Relaxed point defects in PbSr7O8 (Fm-3m)

Each is one defect in a periodic cell, named by the atoms that it adds and removes. Nearby atoms may have rearranged, and its site needn't be the most stable one. Unless it was free, the lattice is the bulk crystal's, which may come from another functional.

O in place of one Sr atom (O33Pb4Sr27, charge -2), loosely relaxed in r2SCAN:
64
Lattice="0 10.3305 0 -10.3305 0 0 0 0 10.3305" pbc="T T T"
O -7.692 0.003 0.004
Sr -5.149 0.012 0.01
O -2.628 0.014 0.017
Sr -7.814 2.565 0.046
O -7.757 5.135 0.009
Pb -5.152 5.107 0.042
O -2.504 5.118 0.024
Sr -7.764 7.731 0.009
Sr -2.539 7.73 0.014
Pb -10.297 0.111 0.116
Sr -2.473 2.56 0.061
Sr -10.304 5.06 0.089
O -10.287 10.142 2.507
Sr -7.81 0.045 2.566
Sr -2.481 0.06 2.563
O -7.648 2.576 2.575
Sr -5.322 2.566 2.569
O -3.068 2.576 2.572
O -1.581 2.554 2.585
Sr -7.815 5.105 2.58
Sr -2.468 5.084 2.58
O -5.17 5.155 2.568
O -10.288 5.334 2.634
Sr -10.318 7.739 2.573
O -7.711 7.74 2.577
Sr -5.151 7.736 2.574
O -2.582 7.735 2.578
O -5.172 10.312 2.564
Pb -10.303 5.038 5.043
O -7.761 0.009 5.135
Pb -5.151 0.04 5.112
O -2.511 0.021 5.123
Sr -10.307 0.093 5.056
Sr -7.812 2.579 5.106
Sr -2.473 2.578 5.084
O -7.688 5.138 5.14
Sr -5.149 5.134 5.132
O -2.62 5.125 5.127
Sr -7.762 7.741 5.144
Sr -2.543 7.741 5.141
O -5.171 2.572 5.159
O -5.149 7.646 5.153
O -10.32 7.901 5.154
O -10.288 2.636 5.336
O -5.152 5.151 7.645
O -10.317 10.318 7.571
Sr -7.766 0.008 7.73
Sr -2.537 0.017 7.733
Sr -10.316 2.569 7.743
O -7.711 2.576 7.741
Sr -5.15 2.573 7.737
O -2.581 2.58 7.741
Sr -7.763 5.144 7.741
Sr -2.545 5.144 7.744
Sr -10.317 7.739 7.738
O -7.73 7.741 7.741
Sr -5.158 7.731 7.735
O -2.579 7.745 7.742
O -5.149 10.32 7.813
O -10.319 5.157 7.898
O -10.288 2.518 10.148
O -5.173 2.568 10.314
O -10.317 7.579 10.32
O -5.151 7.821 10.322

O in place of one Sr atom (O33Pb4Sr27, charge -4), loosely relaxed in r2SCAN:
64
Lattice="0 10.3305 0 -10.3305 0 0 0 0 10.3305" pbc="T T T"
O -7.546 0.01 0.006
Sr -7.745 2.559 0.047
O -7.725 5.181 0.014
O -2.503 5.168 0.028
Sr -7.838 7.803 0.043
Sr -2.497 7.752 0.024
Sr -2.571 2.621 0.122
Sr -10.312 5.029 0.084
Pb -5.201 5.219 0.092
Pb -0.119 0.387 0.394
O -1.221 1.644 1.66
O -5.15 10.32 2.485
Sr -7.736 0.043 2.559
Sr -2.578 0.106 2.622
O -7.638 2.598 2.6
Sr -5.262 2.552 2.551
Sr -7.83 5.09 2.587
Sr -2.524 5.124 2.602
O -10.319 5.271 2.633
O -5.248 5.256 2.555
O -7.691 7.7 2.596
Sr -0.013 7.686 2.567
Sr -5.166 7.781 2.599
O -2.604 7.761 2.601
O -10.056 9.958 2.682
O -3.081 2.902 2.897
Sr -10.313 0.084 5.027
Sr -7.829 2.59 5.094
Sr -2.526 2.605 5.12
Sr -5.15 5.114 5.12
Pb -0.014 5.06 5.065
Sr -7.78 7.753 5.147
O -7.722 0.017 5.181
O -2.502 0.03 5.166
Pb -5.201 0.085 5.229
O -7.684 5.156 5.154
O -2.619 5.212 5.209
O -5.169 7.625 5.173
O -10.329 7.831 5.189
Sr -2.546 7.778 5.164
O -10.319 2.63 5.269
O -5.246 2.554 5.254
O -10.317 10.324 7.481
O -5.17 5.178 7.627
Sr -2.495 0.022 7.749
O -7.692 2.591 7.706
Sr -0.012 2.568 7.688
Sr -7.78 5.142 7.75
Sr -5.175 7.727 7.725
O -2.596 7.737 7.742
O -5.174 10.325 7.721
Sr -7.839 0.036 7.8
Sr -5.163 2.606 7.78
O -2.602 2.596 7.761
O -10.328 5.193 7.835
Sr -2.547 5.157 7.776
O -7.749 7.751 7.756
Sr -0.006 7.778 7.774
O -10.072 2.682 9.965
O -2.705 10.203 10.199
O -5.152 2.489 10.319
O -10.321 7.484 10.324
O -5.175 7.723 10.32
Sr -5.124 10.301 10.302

O in place of one Sr atom (O33Pb4Sr27, charge +1, atomic moments summing to 0.9 μB), loosely relaxed in r2SCAN:
64
Lattice="0 10.3305 0 -10.3305 0 0 0 0 10.3305" pbc="T T T"
Pb -10.296 0.001 -0.001
O -5.149 2.547 0
O -7.785 5.117 0.035
Sr -7.793 2.533 0.067
Sr -2.479 2.534 0.066
Sr -10.287 4.959 0.145
Pb -5.17 5.057 0.064
O -2.424 5.089 0.066
O -10.267 10.158 2.175
O -5.149 10.292 2.395
Sr -2.615 10.326 2.51
Sr -7.698 0.015 2.553
O -7.643 2.54 2.603
O -3.005 2.527 2.617
Sr -5.294 2.551 2.599
Sr -7.772 5.092 2.591
O -5.155 5.147 2.565
Sr -2.504 5.091 2.601
Sr -10.304 7.739 2.575
O -7.719 7.738 2.575
Sr -5.155 7.733 2.553
O -2.564 7.729 2.575
O -10.293 5.322 2.679
O -1.542 2.339 2.824
Sr -0.077 0.58 4.495
Pb -10.286 5.128 4.987
O -8.077 0.037 5.096
O -2.52 0.02 5.129
Sr -7.72 2.587 5.134
O -7.824 5.172 5.15
Sr -5.163 5.197 5.138
O -2.547 5.161 5.15
Sr -7.773 7.799 5.143
Sr -2.59 2.643 5.157
O -5.152 2.673 5.2
O -10.325 7.544 5.154
Sr -2.538 7.734 5.154
O -5.135 7.758 5.159
Pb -5.051 10.315 5.218
O -10.271 2.808 5.361
O -5.155 5.162 7.627
Sr -7.799 0.004 7.656
Sr -10.309 7.692 7.734
O -7.735 7.749 7.733
Sr -5.15 7.707 7.746
O -2.554 7.736 7.744
O -5.122 10.323 7.695
Sr -2.51 10.321 7.723
Sr -10.305 2.611 7.768
O -7.722 2.56 7.759
Sr -5.157 2.615 7.752
O -2.564 2.56 7.776
Sr -7.755 5.146 7.76
Sr -2.545 5.146 7.784
O -10.309 5.155 8.002
O -10.317 10.285 8.121
O -10.295 2.261 10.196
Sr -5.17 0.004 10.26
Sr -7.729 7.715 10.326
Sr -2.578 7.689 10.326
O -5.153 7.874 10.303
O -10.316 7.987 10.313
O -7.905 10.304 10.292
O -2.371 10.307 10.316

O in place of one Sr atom (O33Pb4Sr27, charge -1, atomic moments summing to 0.9 μB), loosely relaxed in r2SCAN:
64
Lattice="0 10.3305 0 -10.3305 0 0 0 0 10.3305" pbc="T T T"
Sr -5.151 0.006 0.004
O -2.549 0.015 0.011
Sr -7.781 2.572 0.038
O -7.77 5.13 0.015
Pb -5.149 5.102 0.041
O -2.485 5.124 0.03
Sr -7.751 7.711 0.001
Sr -2.566 7.72 0
O -7.78 10.323 0.002
Pb -10.305 0.104 0.099
Sr -2.496 2.58 0.062
Sr -10.299 5.046 0.112
O -10.287 10.165 2.398
Sr -7.784 0.045 2.582
Sr -2.502 0.06 2.577
O -7.66 2.57 2.563
Sr -5.323 2.576 2.58
O -3.06 2.567 2.567
O -1.58 2.554 2.573
Sr -7.798 5.111 2.591
Sr -2.479 5.078 2.592
O -5.163 5.157 2.559
O -10.285 5.33 2.645
Sr -10.314 7.731 2.605
Sr -5.155 7.729 2.579
O -2.577 7.743 2.571
O -7.72 7.752 2.566
O -5.168 10.314 2.554
Sr -10.307 0.118 5.039
Pb -10.303 5.03 5.03
O -7.78 0.007 5.138
Pb -5.151 0.037 5.106
O -2.494 0.029 5.124
Sr -7.796 2.582 5.104
Sr -2.48 2.592 5.081
O -7.703 5.134 5.144
Sr -5.154 5.135 5.131
O -2.618 5.133 5.132
Sr -7.763 7.729 5.136
O -5.153 7.651 5.15
Sr -2.547 7.74 5.148
O -5.163 2.566 5.161
O -10.319 7.936 5.16
O -10.284 2.646 5.335
O -5.156 5.149 7.648
Sr -7.744 0.013 7.722
Sr -10.319 2.598 7.736
O -7.724 2.575 7.745
Sr -5.16 2.578 7.734
O -2.582 2.565 7.747
Sr -7.763 5.149 7.739
Sr -2.55 5.142 7.74
Sr -10.311 7.717 7.725
O -7.722 7.75 7.74
Sr -5.14 7.728 7.731
O -2.568 7.74 7.745
O -10.318 10.316 7.656
Sr -2.559 10.325 7.719
O -5.15 10.323 7.825
O -10.32 5.155 7.928
O -10.287 2.406 10.167
O -5.163 2.555 10.318
O -10.322 7.661 10.322
O -5.157 7.831 10.324

O in place of one Sr atom (O33Pb4Sr27, charge -3, atomic moments summing to 0.9 μB), loosely relaxed in r2SCAN:
64
Lattice="0 10.3305 0 -10.3305 0 0 0 0 10.3305" pbc="T T T"
O -7.625 0.017 0.01
Sr -7.758 2.569 0.041
O -7.739 5.176 0.013
O -2.509 5.158 0.019
O -10.327 7.543 0.001
Sr -7.827 7.79 0.032
Sr -2.507 7.757 0.018
Sr -2.546 2.604 0.118
Sr -10.313 5.048 0.084
Pb -5.191 5.205 0.068
Pb -0.114 0.391 0.406
O -1.143 1.844 1.952
O -5.156 10.304 2.497
Sr -7.739 0.036 2.567
Sr -2.585 0.067 2.613
O -7.638 2.578 2.579
Sr -5.269 2.561 2.56
Sr -7.832 5.082 2.584
Sr -2.516 5.107 2.582
O -5.201 5.199 2.573
O -10.328 5.275 2.634
O -7.706 7.7 2.594
O -2.605 7.734 2.592
Sr -0.007 7.692 2.576
Sr -5.173 7.754 2.595
O -10.121 10.007 2.627
O -2.992 2.712 2.673
Sr -10.315 0.094 5.031
Sr -7.833 2.585 5.089
Sr -2.51 2.584 5.077
Sr -5.162 5.132 5.134
Pb -0.008 5.054 5.056
O -7.735 0.015 5.175
O -2.511 0.019 5.157
Pb -5.194 0.065 5.223
O -5.201 2.575 5.195
O -7.689 5.149 5.15
O -2.63 5.161 5.157
O -5.164 7.643 5.174
Sr -7.779 7.746 5.153
Sr -2.545 7.762 5.164
O -10.329 7.863 5.182
O -10.326 2.639 5.275
O -10.328 0.002 7.53
O -5.167 5.173 7.644
O -7.698 2.595 7.71
O -2.59 2.591 7.731
Sr 0 2.573 7.696
Sr -7.78 5.153 7.746
Sr -5.173 7.729 7.733
O -2.595 7.747 7.748
O -5.173 10.325 7.742
Sr -7.835 0.032 7.785
Sr -2.505 0.025 7.753
Sr -5.151 2.599 7.756
Sr -2.548 5.152 7.762
O -7.746 7.755 7.754
Sr -0.003 7.776 7.772
O -10.329 5.187 7.859
O -10.158 2.642 10.027
O -5.155 2.51 10.304
O -5.169 7.751 10.323
Sr -5.146 10.323 10.316
O -2.672 10.292 10.288

O in place of one Pb atom (O33Pb3Sr28, charge -2), loosely relaxed in r2SCAN:
64
Lattice="0 10.3305 0 -10.3305 0 0 0 0 10.3305" pbc="T T T"
O -10.328 0.027 1.561
Sr -7.81 0.002 2.445
Sr -10.328 7.813 2.45
Sr -2.516 10.325 2.449
O -5.163 0 2.498
Sr -10.328 2.51 2.454
Sr -5.162 2.561 2.525
O -2.567 2.565 2.542
O -10.329 5.17 2.487
Sr -7.768 5.168 2.527
Sr -2.561 5.159 2.534
O -7.757 7.763 2.542
Sr -5.162 7.767 2.524
O -2.568 7.754 2.545
O -7.757 2.573 2.553
O -5.163 5.162 2.591
O -10.328 10.32 3.052
Sr -7.77 2.558 5.139
O -5.162 2.628 5.125
Sr -2.554 2.561 5.126
Pb -10.323 5.167 5.137
O -7.69 5.163 5.128
Sr -5.158 5.163 5.122
O -2.629 5.165 5.131
O -5.169 7.688 5.125
Sr -7.77 7.765 5.126
Sr -2.57 7.767 5.129
O -7.772 10.326 5.149
Pb -5.162 0.004 5.152
O -10.326 2.54 5.157
O -0.004 7.761 5.162
O -2.55 10.328 5.153
Sr -10.327 10.322 5.31
O -10.329 0.001 7.643
O -5.167 5.161 7.646
O -5.164 -0.001 7.707
O -7.745 2.581 7.718
Sr -5.166 2.569 7.731
O -2.586 2.586 7.707
Sr -7.761 5.157 7.737
Sr -2.575 5.164 7.738
O -0.002 5.171 7.698
O -7.733 7.737 7.707
O -2.574 7.743 7.711
Sr -5.152 7.756 7.733
Sr -2.531 0 7.801
Sr 0 2.534 7.8
Sr -10.319 7.801 7.811
Sr -7.799 10.325 7.797
Sr -7.829 2.497 10.296
Sr -2.497 2.497 10.286
O -5.16 2.569 10.296
O -10.327 2.78 10.269
Sr -10.327 5.165 10.275
O -7.764 5.161 10.299
Pb -5.16 5.154 10.301
O -2.562 5.159 10.303
O 0 7.551 10.276
Sr -7.823 7.824 10.286
O -5.165 7.77 10.297
Sr -2.507 7.826 10.29
O -7.548 10.327 10.264
Sr -5.162 10.329 10.286
O -2.776 10.327 10.267

O in place of one Pb atom (O33Pb3Sr28, charge -4), relaxed in r2SCAN:
64
Lattice="0 10.3305 0 -10.3305 0 0 0 0 10.3305" pbc="T T T"
Pb -5.167 5.148 0.011
O -9.296 1.109 1.172
Sr -5.18 2.541 2.533
Sr -0.025 2.492 2.502
Sr -7.778 5.144 2.529
Sr -2.566 5.141 2.546
O -0.016 5.152 2.472
Sr -0.012 7.746 2.491
Sr -5.184 7.77 2.544
Sr -7.912 10.316 2.45
O -5.161 10.31 2.502
Sr -2.531 10.311 2.485
O -2.618 2.574 2.569
O -5.144 5.181 2.602
O -7.751 7.702 2.567
O -2.641 7.68 2.569
O -7.571 2.751 2.745
O -0.293 9.978 2.995
Sr -7.775 2.542 5.143
Sr -2.567 2.553 5.137
Sr -5.178 5.142 5.137
Sr -7.767 7.767 5.137
Sr -2.576 7.752 5.134
Pb -5.15 0.014 5.163
O -0.017 2.468 5.15
O -5.14 2.611 5.178
Pb -10.304 5.194 5.192
O -7.709 5.187 5.179
O -2.661 5.159 5.157
O -0.004 7.65 5.227
O -5.168 7.66 5.152
O -7.841 10.307 5.156
O -2.66 10.318 5.215
Sr -0.019 10.297 5.217
O -0.028 10.294 7.619
Sr -0.011 2.505 7.738
O -7.755 2.567 7.696
O -2.632 2.58 7.684
O -5.169 5.153 7.656
O -0.004 5.225 7.656
O -7.743 7.699 7.694
O -2.596 7.731 7.724
O -5.114 10.317 7.686
Sr -2.509 0.001 7.818
Sr -5.189 2.551 7.769
Sr -7.767 5.134 7.764
Sr -2.577 5.148 7.754
Sr -10.327 7.824 7.822
Sr -5.175 7.751 7.751
Sr -7.814 10.312 7.766
O -0.233 2.973 9.997
O -7.378 10.103 10.064
Sr -7.952 2.397 10.327
O -5.141 2.52 10.305
Sr -2.502 2.492 10.306
O -7.814 5.176 10.3
O -2.631 5.205 10.314
Sr -0.007 5.212 10.296
O -0.028 7.617 10.285
O -5.123 7.707 10.313
Sr -7.82 7.802 10.307
Sr -2.513 7.814 10.326
Sr -5.117 10.324 10.313
O -2.713 10.293 10.287

O in place of one Pb atom (O33Pb3Sr28, charge -3, atomic moments summing to 0.9 μB), relaxed in r2SCAN:
64
Lattice="0 10.3305 0 -10.3305 0 0 0 0 10.3305" pbc="T T T"
Sr -5.154 0.014 0.009
Sr -8.049 2.372 0.018
Sr -2.324 2.404 0.008
O -10.226 1.038 1.05
Sr -8.05 0.024 2.372
Sr -2.315 0.013 2.396
O -10.326 5.152 2.432
Sr -5.17 2.525 2.528
Sr -7.738 5.15 2.527
Sr -2.584 5.152 2.534
Sr -0.003 7.678 2.497
Sr -5.17 7.786 2.527
O -7.733 2.608 2.602
O -2.586 2.598 2.596
O -5.159 5.141 2.606
O -7.744 7.72 2.557
O -2.594 7.714 2.562
O -5.132 10.324 2.563
Sr -0.011 2.68 2.674
O -0.013 9.99 2.965
O -10.328 2.432 5.15
Sr -7.741 2.527 5.143
Sr -2.586 2.539 5.148
O -5.162 2.615 5.142
Sr -5.173 5.148 5.141
O -5.16 7.672 5.135
Sr -7.737 7.776 5.131
Sr -2.582 7.77 5.137
Pb -5.158 10.326 5.06
Pb -10.32 5.244 5.249
O -7.7 5.167 5.166
O -2.653 5.168 5.163
O -10.324 7.644 5.227
O -7.779 10.315 5.155
O -2.57 10.317 5.158
Sr -0.002 10.269 5.234
O -10.326 5.232 7.645
O -10.328 10.314 7.611
Sr 0 2.504 7.679
O -7.741 2.557 7.714
O -2.59 2.558 7.71
O -5.162 5.139 7.664
O -7.733 7.725 7.725
O -2.592 7.722 7.727
Sr -5.166 2.531 7.789
Sr -7.738 5.133 7.775
Sr -2.586 5.133 7.764
Sr -10.326 7.849 7.841
Sr -5.164 7.767 7.764
Sr -7.785 10.311 7.793
O -5.157 10.318 7.777
Sr -2.538 10.31 7.797
O -0.015 2.961 9.996
O -7.518 10.251 10.249
O -5.134 2.566 10.327
Pb -5.158 5.067 10.322
O -7.777 5.155 10.313
O -2.57 5.16 10.312
Sr -0.001 5.231 10.269
O -10.329 7.61 10.307
Sr -7.786 7.794 10.311
O -5.158 7.782 10.315
Sr -2.536 7.801 10.314
O -2.778 10.266 10.263

Sr in place of one O atom (O31Pb4Sr29, charge +2), loosely relaxed in r2SCAN:
64
Lattice="0 10.3305 0 -10.3305 0 0 0 0 10.3305" pbc="T T T"
Sr -5.166 0.008 0.019
O -2.855 0 0.002
Sr -2.604 2.545 0.033
O -5.162 2.579 0.034
Sr -7.698 2.713 0.033
Pb -5.013 5.102 0.027
O -2.624 5.139 0.026
Sr -0.041 5.161 0.045
O 0 7.576 0.036
O -5.119 7.828 0.029
O -7.876 5.093 0.058
O -10.312 2.715 0.195
Sr -7.467 7.376 0.216
Pb -0.003 0.507 0.52
O -5.154 0.025 2.593
Sr -2.601 0.036 2.553
O -7.719 2.61 2.612
Sr -5.139 2.613 2.617
O -2.563 2.615 2.612
Sr -2.589 5.196 2.605
Sr -10.311 7.79 2.557
O -7.695 7.751 2.604
Sr -5.1 7.758 2.614
O -2.559 7.782 2.57
Sr -7.69 0.035 2.722
O -10.311 0.187 2.72
Sr -10.322 2.726 2.734
Sr -7.7 5.149 2.667
O -10.32 5.213 2.677
O -5.134 5.186 2.656
O -0.017 7.899 5.037
Pb -5.01 0.025 5.1
O -2.638 0.02 5.139
O -7.897 0.055 5.097
Pb -0.023 5.078 5.077
Sr -2.618 7.767 5.089
Sr -0.049 0.041 5.166
O -5.136 2.647 5.194
Sr -2.591 2.601 5.194
O -10.323 2.671 5.22
Sr -7.705 2.665 5.151
O -7.661 5.185 5.188
Sr -5.138 5.193 5.2
O -2.57 5.177 5.183
O -5.141 7.733 5.166
Sr -7.738 7.76 5.154
Sr -0.258 7.311 7.314
Sr -7.453 0.208 7.374
O -0.02 0.036 7.58
O -5.143 5.165 7.742
O -2.581 7.707 7.71
O -5.117 0.026 7.841
Sr -10.308 2.556 7.797
O -7.693 2.593 7.751
Sr -5.097 2.613 7.771
O -2.557 2.57 7.779
Sr -7.738 5.141 7.758
Sr -2.618 5.086 7.776
O -7.736 7.75 7.76
Sr -5.127 7.76 7.761
Sr -2.553 10.323 7.821
O -0.014 5.035 7.906
Sr -9.253 9.026 9.017
Sr -2.543 7.812 10.325

Sr in place of one O atom (O31Pb4Sr29, charge +4), relaxed in r2SCAN:
64
Lattice="0 10.3305 0 -10.3305 0 0 0 0 10.3305" pbc="T T T"
O -5.174 2.627 0.049
Sr -7.745 2.691 0.024
Sr -2.628 2.712 0.038
O -7.934 4.968 0.021
O -2.654 5.198 0.004
Sr -0.051 5.167 0.014
Sr -2.525 7.755 0.007
O -5.091 8.003 0.038
Sr -4.899 0.082 0.087
O -2.442 0.14 0.14
O -0.125 2.631 0.159
Sr -7.352 7.171 0.198
Pb -0.292 0.441 0.448
Sr -10.323 7.752 2.538
O -7.734 7.791 2.499
O -5.179 0.048 2.633
O -0.127 0.152 2.637
O -7.776 2.558 2.557
O -2.609 2.612 2.61
Sr -2.607 5.211 2.623
O -0.019 5.224 2.587
Sr -5.112 7.753 2.614
O -2.568 7.803 2.563
Sr -7.746 0.024 2.692
Sr -2.632 0.04 2.715
Sr -5.176 2.659 2.661
Sr -0.045 2.727 2.734
Sr -7.757 5.12 2.674
O -5.187 5.204 2.657
O -7.929 0.016 4.973
Sr -7.76 2.669 5.121
Pb -0.063 5.132 5.131
Sr -7.756 7.719 5.128
Sr -2.608 7.726 5.129
O -0.019 7.82 5.064
Pb -5.018 10.329 5.06
O -2.651 0.004 5.202
Sr -0.052 0.007 5.174
O -5.185 2.642 5.207
Sr -2.603 2.62 5.207
O -0.017 2.573 5.228
O -7.683 5.173 5.178
Sr -5.164 5.202 5.209
O -2.605 5.175 5.177
O -5.155 7.771 5.16
Sr -7.372 0.188 7.184
Sr -0.183 7.478 7.474
Sr -7.758 5.117 7.723
Sr -2.602 5.12 7.725
O -2.577 7.742 7.748
O -10.198 10.218 7.667
Sr -10.325 2.544 7.755
O -7.735 2.498 7.791
Sr -5.115 2.609 7.755
O -2.568 2.554 7.8
O -0.018 5.068 7.829
O -5.151 5.157 7.788
O -7.694 7.756 7.776
Sr -5.117 7.785 7.777
Sr -2.523 10.328 7.755
O -5.096 0.039 8.005
Sr -8.882 9.164 9.186
O -10.223 7.657 10.222
Pb -5.009 5.049 10.319

Sr in place of one O atom (O31Pb4Sr29, charge -2, atomic moments summing to 0.9 μB), loosely relaxed in r2SCAN:
64
Lattice="0 10.3305 0 -10.3305 0 0 0 0 10.3305" pbc="T T T"
Sr -5.223 0.013 0.013
Sr -7.857 2.628 0.041
O -7.807 5.092 0.043
O -2.586 5.185 0.025
Sr -0.029 5.176 -0.001
O -5.083 7.751 0.009
Sr -2.41 7.937 0.013
Sr -2.415 2.463 0.061
O -5.166 2.583 0.076
Pb -4.994 5.11 0.064
Sr -7.522 7.427 0.146
Pb -0.055 0.358 0.941
O -10.315 5.238 2.479
Sr -10.279 7.794 2.528
O -5.299 10.259 2.458
Sr -2.596 0.036 2.602
Sr -5.128 2.582 2.592
Sr -7.72 5.152 2.64
O -5.126 5.162 2.627
Sr -2.558 5.203 2.579
O -7.67 7.686 2.609
Sr -5.096 7.762 2.593
O -2.557 7.759 2.585
Sr -7.775 0.026 2.705
Sr -10.327 2.741 2.733
O -7.688 2.672 2.677
O -2.579 2.706 2.657
O -0.033 10.179 3.086
Pb -4.892 0.212 4.964
O -7.94 0.075 5.077
Pb -0.02 5.147 5.124
O -5.098 7.587 5.134
O -10.294 7.678 5.107
Sr -7.671 7.777 5.146
Sr -2.595 7.751 5.136
O -0.032 2.537 5.192
Sr -2.585 2.572 5.192
Sr -7.77 2.665 5.163
O -7.65 5.215 5.206
Sr -5.123 5.165 5.191
O -2.57 5.161 5.193
O -5.253 2.718 5.32
O -2.508 10.229 5.305
Sr -0.026 10.308 5.316
Sr -7.238 0.185 7.272
Sr -0.127 7.481 7.513
O -10.325 5.124 7.613
O -0.09 0.088 7.674
Sr -10.306 2.572 7.721
O -7.68 2.601 7.739
O -2.582 2.616 7.75
O -5.133 5.218 7.722
O -2.56 7.699 7.734
O -7.711 7.821 7.738
Sr -5.088 7.801 7.749
Sr -2.55 0.022 7.847
Sr -2.59 5.123 7.79
Sr -7.712 5.16 7.759
O -4.996 0.104 7.872
Sr -5.086 2.653 7.859
Sr -9.128 9.405 9.152
O -10.308 2.913 10.041
O -10.154 7.47 9.961
O -2.964 0.007 10.276

Sr in place of one O atom (O31Pb4Sr29, charge -4), loosely relaxed in r2SCAN:
64
Lattice="0 10.3305 0 -10.3305 0 0 0 0 10.3305" pbc="T T T"
Sr -2.492 2.493 0.009
Pb -5.087 5.13 0.003
Sr -0.042 5.201 0.01
O -5.178 7.716 0.004
Sr -2.601 7.718 0.018
Sr -7.529 10.323 0.002
O -0.096 2.927 0.114
O -2.801 10.117 0.199
Sr -10.304 7.909 2.407
Sr -10.299 2.48 2.516
Sr -5.198 2.548 2.555
O -2.612 2.582 2.607
Sr -7.781 5.175 2.576
O -5.149 5.158 2.637
Sr -2.556 5.156 2.581
O -0.007 5.189 2.605
O -7.733 7.678 2.648
O -2.617 7.704 2.627
Sr -5.199 7.768 2.554
O -5.18 10.318 2.605
Sr -2.602 10.313 2.599
Sr -7.791 0.023 2.728
O -7.732 2.67 2.666
O -0.223 0.003 2.828
O -7.9 0.005 5.148
Pb -10.318 5.208 5.122
O -7.701 5.176 5.149
Sr -7.783 7.748 5.149
O -0.009 7.719 5.129
Sr -0.047 10.317 5.128
O -0.009 2.531 5.177
Sr -7.776 2.593 5.161
O -5.141 2.632 5.167
Sr -2.556 2.574 5.175
Sr -5.176 5.159 5.166
O -2.651 5.157 5.161
O -5.151 7.685 5.165
Sr -2.558 7.736 5.178
Pb -5.085 10.321 5.191
O -2.667 10.321 5.214
O -0.098 10.205 7.4
O -7.723 2.674 7.645
Sr -7.775 10.327 7.59
O -2.605 2.593 7.734
Sr -7.774 5.16 7.732
O -5.141 5.158 7.695
Sr -2.555 5.154 7.743
O -7.731 7.658 7.652
O -2.613 7.72 7.749
O -5.085 0 7.753
Sr -10.304 2.513 7.809
Sr -5.19 2.554 7.771
O -0.007 5.144 7.791
Sr -10.298 7.805 7.839
Sr -5.198 7.77 7.774
Sr -2.491 10.317 7.835
Pb -10.286 0.242 10.09
Sr -4.95 0.016 10.306
O -5.084 2.571 10.324
Sr -7.773 2.737 10.325
O -2.663 5.107 10.327
O -7.892 5.18 10.319
O -0.223 7.502 10.314
Sr -7.787 7.601 10.302

Sr in place of one O atom (O31Pb4Sr29, charge +3, atomic moments summing to 0.3 μB), relaxed in r2SCAN:
64
Lattice="0 10.3305 0 -10.3305 0 0 0 0 10.3305" pbc="T T T"
Sr -5.03 0.041 0.047
O -5.176 2.623 0.036
Sr -7.733 2.665 0.022
Sr -2.653 2.695 0.038
O -7.895 5.018 0.034
Pb -5.021 5.08 -0.001
O -2.632 5.198 0.015
Sr -0.029 5.157 0.018
Sr -2.526 7.764 0.008
O -5.051 7.916 0.038
O -2.566 0.14 0.141
O -0.122 2.638 0.156
Sr -7.372 7.273 0.22
Pb -0.338 0.425 0.432
O -5.178 0.035 2.63
O -0.124 0.152 2.642
O -7.755 2.576 2.58
Sr -5.163 2.642 2.641
O -2.594 2.613 2.617
Sr -2.603 5.194 2.624
O -0.014 5.214 2.608
O -7.711 7.748 2.568
Sr -10.311 7.756 2.55
Sr -5.098 7.751 2.625
O -2.558 7.784 2.576
Sr -7.732 0.018 2.668
Sr -2.655 0.034 2.697
Sr -0.02 2.712 2.715
Sr -7.743 5.124 2.671
O -5.17 5.196 2.66
O -7.9 0.028 5.021
Pb -5.021 0.002 5.083
Sr -7.746 2.667 5.128
Pb -0.037 5.109 5.11
Sr -7.751 7.736 5.143
Sr -2.61 7.74 5.122
O -0.021 7.83 5.066
O -2.633 0.014 5.199
Sr -0.032 0.011 5.162
O -5.17 2.645 5.199
Sr -2.601 2.622 5.199
O -0.014 2.597 5.216
O -7.676 5.177 5.182
Sr -5.153 5.194 5.202
O -2.595 5.181 5.183
O -5.147 7.755 5.168
Sr -7.37 0.216 7.274
Sr -0.198 7.435 7.439
O -10.266 10.271 7.62
Sr -7.753 5.139 7.739
Sr -2.606 5.117 7.742
O -2.567 7.731 7.735
Sr -2.527 0.002 7.766
Sr -10.31 2.548 7.758
O -7.711 2.564 7.753
Sr -5.096 2.62 7.755
O -2.556 2.572 7.788
O -0.019 5.063 7.841
O -5.145 5.163 7.769
O -7.692 7.761 7.769
Sr -5.106 7.772 7.774
O -5.051 0.036 7.922
Sr -9.003 9.13 9.133
O -10.268 7.616 10.28

Sr in place of one O atom (O31Pb4Sr29, charge +1, atomic moments summing to 0.4 μB), relaxed in r2SCAN:
64
Lattice="0 10.3305 0 -10.3305 0 0 0 0 10.3305" pbc="T T T"
O -5.155 2.55 0.028
Sr -7.738 2.656 0.029
O -7.843 5.078 0.038
Pb -5.01 5.09 0.033
O -2.609 5.14 0.023
Sr -0.024 5.188 0.029
O -0.005 7.601 0.016
O -5.09 7.762 0.028
Sr -2.611 2.566 0.055
O -10.253 2.822 0.083
Sr -7.438 7.368 0.192
Pb -0.247 0.602 0.615
O -5.154 0.027 2.551
Sr -2.613 0.054 2.573
O -7.735 2.613 2.617
Sr -5.155 2.602 2.606
O -5.152 5.192 2.639
Sr -2.589 5.203 2.603
O 0.001 5.216 2.645
O -7.689 7.729 2.596
Sr -10.305 7.815 2.562
Sr -5.097 7.77 2.613
O -2.558 7.79 2.581
Sr -7.733 0.025 2.658
O -2.623 2.671 2.674
Sr -0.019 2.725 2.73
Sr -7.725 5.141 2.654
O -10.248 0.073 2.829
O -7.847 0.033 5.081
Pb -5.009 0.028 5.1
O -2.609 0.02 5.143
Sr -7.728 2.648 5.145
Pb -0.028 5.103 5.104
Sr -7.739 7.75 5.147
Sr -2.605 7.762 5.108
O -0.015 7.844 5.083
Sr -0.027 0.026 5.194
O -5.153 2.638 5.194
Sr -2.589 2.599 5.206
O -0.001 2.638 5.221
O -7.653 5.178 5.182
Sr -5.139 5.186 5.189
O -2.578 5.178 5.182
O -5.147 7.716 5.169
Sr -7.439 0.187 7.37
Sr -0.186 7.41 7.417
O 0 0.012 7.608
O -7.686 2.59 7.735
O -5.15 5.166 7.72
O -2.573 7.692 7.696
O -5.09 0.026 7.757
Sr -10.3 2.557 7.82
Sr -5.093 2.611 7.772
O -2.554 2.577 7.792
Sr -7.742 5.141 7.753
Sr -2.607 5.104 7.769
O -7.762 7.765 7.773
Sr -5.126 7.753 7.757
Sr -2.543 10.318 7.798
O -0.015 5.077 7.85
Sr -9.197 9.165 9.17
O -2.872 10.23 10.226
Sr -2.542 7.796 10.323
Sr -5.164 10.321 10.327
